Relaxed point defects in CdSnSbAs (Cc)

Each is one defect in a periodic cell, named by the atoms that it adds and removes. Nearby atoms may have rearranged, and its site needn't be the most stable one. Unless it was free, the lattice is the bulk crystal's, which may come from another functional.

One interstitial Sb atom (As12Cd12Sb13Sn12, charge +2, atomic moments summing to 0.5 μB), loosely relaxed in r2SCAN+rVV10:
49
Lattice="-4.4094 -8.9508 6.1881 4.4094 -8.9508 -6.1881 9.0145 -4.4754 6.2248" pbc="T T T"
Sb 4.571 -9.985 -4.64
Cd 2.263 -10.222 -3.105
Sn 6.905 -10.009 -3.079
Sn 2.609 -5.483 -2.952
Sb 2.331 -7.869 -1.565
As 2.286 -12.326 -1.544
Sb 6.812 -12.309 -1.491
As 6.739 -7.917 -1.521
Cd 0.05 -16.579 0.016
Cd 4.43 -12.32 -0.044
Cd 0.086 -7.571 0.033
Sn 0.224 -12.364 0.085
Sn 9.147 -12.378 0.052
Sn 4.625 -7.865 0.062
Sn 0.359 -3.405 0.084
Sb 9.711 -9.86 1.23
As 4.163 -10.106 1.408
As 9.185 -14.539 1.505
Sb 0.015 -9.975 1.523
As 0.259 -14.491 1.605
Sb 4.677 -14.533 1.637
As 0.153 -5.507 1.615
Sb 4.597 -5.554 1.665
Sb 7.331 -8.625 1.982
Cd 6.055 -10.933 2.971
Cd 6.763 -19.127 3.078
Sn 7.079 -14.57 3.093
Sn -2.003 -5.498 3.126
Cd 2.36 -14.695 3.169
Sn 2.246 -10.005 3.197
Cd 2.262 -5.721 3.184
Sn 6.955 -5.332 3.206
Sb -2.054 -7.844 4.648
As 6.891 -21.147 4.733
Sb 6.929 -16.845 4.685
As 6.952 -12.487 4.74
Sb 2.418 -12.353 4.704
As -1.964 -12.282 4.698
As 2.356 -7.862 4.681
Sb 7.056 -7.744 4.689
Cd 4.544 -16.156 5.931
Cd 4.552 -7.711 6.107
Sn 4.768 -12.276 6.241
Cd 0.134 -12.182 6.293
Sn 0.254 -7.888 6.251
As 4.664 -14.347 7.82
As 0.211 -10.02 7.767
Sb 4.709 -9.949 7.763
Cd 6.782 -14.676 9.355

One interstitial Sb atom (As12Cd12Sb13Sn12, charge -2, atomic moments summing to 0.5 μB), loosely relaxed in r2SCAN+rVV10:
49
Lattice="-4.4094 -8.9508 6.1881 4.4094 -8.9508 -6.1881 9.0145 -4.4754 6.2248" pbc="T T T"
Sb 4.633 -9.981 -4.667
Cd 2.339 -10.283 -3.087
Sn 6.944 -10.032 -3.072
Sn 2.516 -5.569 -3.028
As 2.38 -12.368 -1.478
Sb 2.321 -7.932 -1.523
Sb 6.872 -12.297 -1.431
As 2.646 -3.707 -1.19
Sn 0.183 -12.344 -0.021
Sn 4.687 -7.825 -0.013
Sn 0.242 -3.395 -0.045
Cd 4.515 -12.124 0.061
Cd 0.015 -7.515 0.059
Sn 9.136 -12.23 0.276
As 0.199 -14.481 1.523
Sb 4.724 -14.534 1.472
Sb 0.05 -9.973 1.487
As 4.628 -9.945 1.528
Sb 9.261 -9.728 1.531
As 0.159 -5.424 1.635
As 9.109 -14.375 1.727
Sb 4.73 -5.573 1.657
Cd 6.879 -9.985 2.947
Cd 2.394 -14.605 2.991
Sn 2.434 -9.887 3.009
Sn -2.09 -5.416 3.001
Cd 2.336 -5.653 3.117
Sn 6.934 -14.449 3.201
Cd -1.983 -10.737 3.257
Sn 6.855 -6.046 3.462
Sb -2.501 -7.993 4.119
Sb 6.988 -16.965 4.452
As 2.36 -16.763 4.543
Sb 2.555 -12.227 4.535
As 7.101 -12.15 4.471
As 2.166 -7.819 4.608
As 6.72 -3.675 4.848
Sb 6.613 -8.258 5.148
Cd 4.628 -16.478 5.813
Sn 4.966 -11.698 5.883
Sn -0.086 -7.905 6.063
Cd 4.179 -7.21 6.139
Cd 8.969 -21.056 6.158
Cd 0.469 -12.096 6.405
Sb 4.513 -9.533 7.736
As 0.29 -9.903 7.826
As 4.673 -15.525 8.248
Sb 4.408 -12.872 8.287
Cd 2.392 -10.69 9.282

Cd in place of one As atom (As11Cd13Sb12Sn12, charge -3), relaxed in r2SCAN+rVV10:
48
Lattice="-4.4094 -8.9508 6.1881 4.4094 -8.9508 -6.1881 9.0145 -4.4754 6.2248" pbc="T T T"
Sb 4.639 -9.876 -4.639
Sn 6.966 -10.252 -3.08
Cd 2.285 -9.95 -3.12
Sn 2.426 -5.448 -3.036
As 2.42 -12.087 -1.611
Sb 6.86 -12.546 -1.456
As 2.185 -3.342 -1.468
Sb 2.227 -7.73 -1.418
As 6.922 -8.247 -1.339
Sn 0.272 -12.125 -0.097
Cd 4.476 -12.138 0.039
Sn 4.652 -7.921 0.035
Sn 9.225 -12.298 0.085
Sn 0.125 -3.298 0.094
Cd 0.346 -16.278 0.282
Sb -0.036 -9.775 1.424
Sb 4.698 -5.515 1.541
Sb 4.539 -14.523 1.6
As 9.087 -14.431 1.615
As 4.49 -10.013 1.608
As 0.172 -5.412 1.638
Sb 9.007 -10.032 1.735
Cd 0.353 -13.971 1.831
Cd 2.212 -15.631 2.826
Sn 2.256 -10.111 3.02
Sn 6.909 -14.372 3.131
Cd 2.38 -5.893 3.08
Cd 6.893 -19.142 3.167
Cd 6.611 -10.196 3.182
Sn -1.969 -5.353 3.176
Sn 6.991 -5.433 3.237
Sb 2.039 -12.774 3.983
Sb 6.9 -16.728 4.647
Sb -2.005 -7.794 4.6
As 6.628 -12.311 4.739
As 2.444 -8.025 4.653
Sb 6.812 -7.809 4.732
As 7.072 -21.208 4.876
Cd 0.116 -12.18 5.985
Sn 4.28 -12.358 6.092
Cd 8.799 -11.877 6.191
Sn 0.322 -7.917 6.214
Cd 4.509 -7.682 6.341
Cd 4.678 -16.634 6.375
As 0.322 -10.129 7.721
As 4.63 -14.424 7.789
Sb 4.799 -10.068 7.76
Cd 6.78 -14.692 9.318

Sn in place of one Cd atom (As24Cd23Sb24Sn25, charge +2), relaxed in r2SCAN+rVV10:
96
Lattice="-13.4891 0 -6.237 0.1305 -8.9508 12.4006 0.1305 8.9508 12.4006" pbc="T T T"
Sn -10.965 -0.999 -3.102
As -11.075 1.111 -1.551
Sn -13.21 1.031 -0.009
Cd -8.917 1.244 -0.007
Sn -4.288 1.043 0.058
As -13.302 -1.103 1.522
Sb -8.827 -1.101 1.529
As -4.38 -1.112 1.545
Sb -13.302 3.375 1.529
As -8.823 3.38 1.535
Sn -10.988 -5.447 3.031
Cd -11.164 -1.218 3.066
Cd -2.3 -1.204 3.143
Sn -6.502 -1.027 3.104
Cd -6.707 3.246 3.113
Sn -10.954 3.422 3.071
As -11.007 -3.36 4.613
Sb -6.54 -3.376 4.641
As -2.081 -3.376 4.627
Sb -11.039 1.099 4.642
As -6.558 1.105 4.637
As -11.006 5.555 4.624
Sb -2.085 1.098 4.705
Sn -13.165 -3.419 6.097
Sn -13.16 5.473 6.111
Sn -13.318 -7.745 6.166
Sn -4.196 -3.443 6.198
Cd -8.872 -3.215 6.174
Cd 0.045 -3.207 6.182
Sn -8.686 1.034 6.178
Cd -4.45 1.246 6.22
Sn -4.185 5.502 6.198
Cd -8.878 5.696 6.19
As -13.227 -5.568 7.709
Sb -8.739 -5.556 7.723
As -4.275 -5.585 7.743
Sb -13.24 -1.13 7.725
As -8.757 -1.093 7.725
Sb -4.294 -1.104 7.745
As -13.238 3.398 7.732
Sb -8.762 3.367 7.735
As -8.745 7.843 7.723
As -4.288 3.382 7.753
Sb -13.249 7.805 7.776
Cd -11.043 -5.739 9.281
Cd -2.114 -5.661 9.277
Sn -6.397 -5.495 9.294
Cd -6.631 -1.233 9.29
Sn -10.883 -1.033 9.26
Sn -1.947 -1.007 9.286
Cd -11.092 3.234 9.275
Cd -2.153 3.222 9.3
Sn -6.421 3.444 9.287
Cd -6.604 7.705 9.29
Sb -6.448 -7.848 10.827
Sb -10.98 -3.376 10.804
As -6.505 -3.368 10.836
Sb -2.044 -3.35 10.84
As -10.967 1.093 10.809
Sb -6.496 1.104 10.838
Sb -10.978 5.585 10.814
As -6.507 5.571 10.834
As -2.005 -7.836 10.852
As -2.013 1.1 10.857
Sb -2.044 5.57 10.859
Sn -13.099 1.019 12.336
Sn -8.64 -3.456 12.372
Cd -4.374 -3.212 12.39
Sn -4.15 1.029 12.384
Cd -8.835 1.24 12.369
Cd 0.116 1.244 12.418
Sn -8.633 5.513 12.379
Cd -4.385 5.707 12.399
As -13.166 -1.113 13.881
Sb -8.693 -1.099 13.917
As -4.231 -1.09 13.941
Sb -13.178 3.376 13.863
As -8.71 3.369 13.926
Sb -4.231 3.367 13.934
Sb -4.243 -5.547 13.95
Cd -11.046 -1.333 15.417
Sn -1.922 -5.55 15.516
Cd -2.098 -1.246 15.491
Sn -6.355 -1.043 15.483
Cd -6.564 3.251 15.478
Sn -1.895 3.442 15.49
Sb -10.856 1.079 16.945
As -1.938 -3.388 17.021
As -6.449 1.104 17.011
Sb -1.966 1.098 17.038
Sb -6.409 -3.364 17.058
Cd 0.183 -3.265 18.587
Sn -8.524 1.037 18.619
Cd -4.305 1.242 18.582
Sb -4.136 -1.09 20.148
Sn -1.772 -1.069 21.686

Cd in place of one Sn atom (As24Cd25Sb24Sn23, charge -2), relaxed in r2SCAN+rVV10:
96
Lattice="-13.4891 0 -6.237 0.1305 -8.9508 12.4006 0.1305 8.9508 12.4006" pbc="T T T"
Sb -13.391 -1.08 -4.693
Sn -11.043 -1.006 -3.138
As -11.123 1.105 -1.57
Sn -13.294 0.984 -0.057
Sn -4.319 1.093 0.006
Cd -8.982 1.259 -0.03
As -13.286 -1.113 1.542
Sb -8.799 -1.096 1.511
As -4.338 -1.079 1.523
Sb -13.31 3.361 1.466
As -8.853 3.378 1.546
Cd -6.667 3.224 3.034
Sn -10.939 -5.502 3.067
Cd -11.134 -1.227 3.062
Sn -6.456 -1.02 3.077
Sn -10.997 3.438 3.056
Cd -2.229 -1.183 3.154
As -10.996 -3.361 4.592
Sb -6.54 -3.367 4.634
As -2.074 -3.365 4.635
Sb -11.03 1.105 4.63
As -6.53 1.106 4.639
Sb -2.065 1.169 4.593
As -11.034 5.559 4.619
Cd -13.326 -7.66 6.16
Sn -13.103 -3.509 6.17
Sn -4.195 -3.446 6.196
Cd -8.88 -3.248 6.18
Cd 0.058 -3.231 6.207
Sn -8.669 1.018 6.165
Cd -4.339 1.194 6.173
Sn -13.165 5.523 6.168
Sn -4.163 5.543 6.185
Cd -8.88 5.705 6.159
As -13.23 -5.572 7.705
Sb -8.746 -5.589 7.736
As -4.26 -5.581 7.741
Sb -13.254 -1.141 7.703
As -8.785 -1.103 7.729
As -13.24 3.377 7.706
Sb -8.75 3.361 7.724
As -4.288 3.378 7.706
As -8.782 7.844 7.712
Sb -4.294 -1.12 7.773
Cd -11.126 -5.727 9.229
Cd -2.14 -5.699 9.34
Sn -6.402 -5.52 9.274
Cd -6.648 -1.245 9.287
Sn -10.923 -1.051 9.273
Sn -1.935 -1.068 9.315
Cd -11.095 3.236 9.265
Cd -2.147 3.233 9.265
Sn -6.392 3.441 9.269
Cd -6.651 7.715 9.284
Sb -6.519 -7.856 10.828
Sb -11.006 -3.393 10.836
As -6.511 -3.385 10.813
As -10.97 1.094 10.817
Sb -6.48 1.105 10.835
As -2.011 1.096 10.829
Sb -10.963 5.59 10.811
As -6.483 5.571 10.824
Sb -2.012 5.58 10.83
As -2.026 -7.846 10.881
Sb -2.013 -3.371 10.915
Sn -8.639 -3.472 12.358
Cd -4.41 -3.334 12.429
Sn -13.096 1.037 12.375
Sn -4.129 1.006 12.392
Cd -8.826 1.229 12.371
Cd 0.117 1.214 12.417
Sn -8.614 5.507 12.366
Cd -4.342 5.731 12.393
Sb -8.677 -1.124 13.908
As -4.213 -1.135 13.925
Sb -13.166 3.379 13.927
As -8.685 3.375 13.914
Sb -4.204 3.366 13.927
Sb -4.18 -5.599 14.006
As -13.164 -1.072 13.955
Cd -1.834 -5.455 15.491
Cd -11.003 -1.256 15.468
Cd -2.096 -1.285 15.537
Sn -6.337 -1.054 15.478
Cd -6.543 3.237 15.481
Sn -1.87 3.448 15.508
Sb -6.402 -3.388 17.041
Sb -10.869 1.089 16.998
As -6.408 1.089 17.023
Sb -1.939 1.097 17.032
As -1.954 -3.379 17.066
Cd 0.122 -3.18 18.618
Sn -8.54 1.032 18.571
Cd -4.269 1.232 18.592
Sb -4.177 -1.094 20.169
Sn -1.826 -0.997 21.712
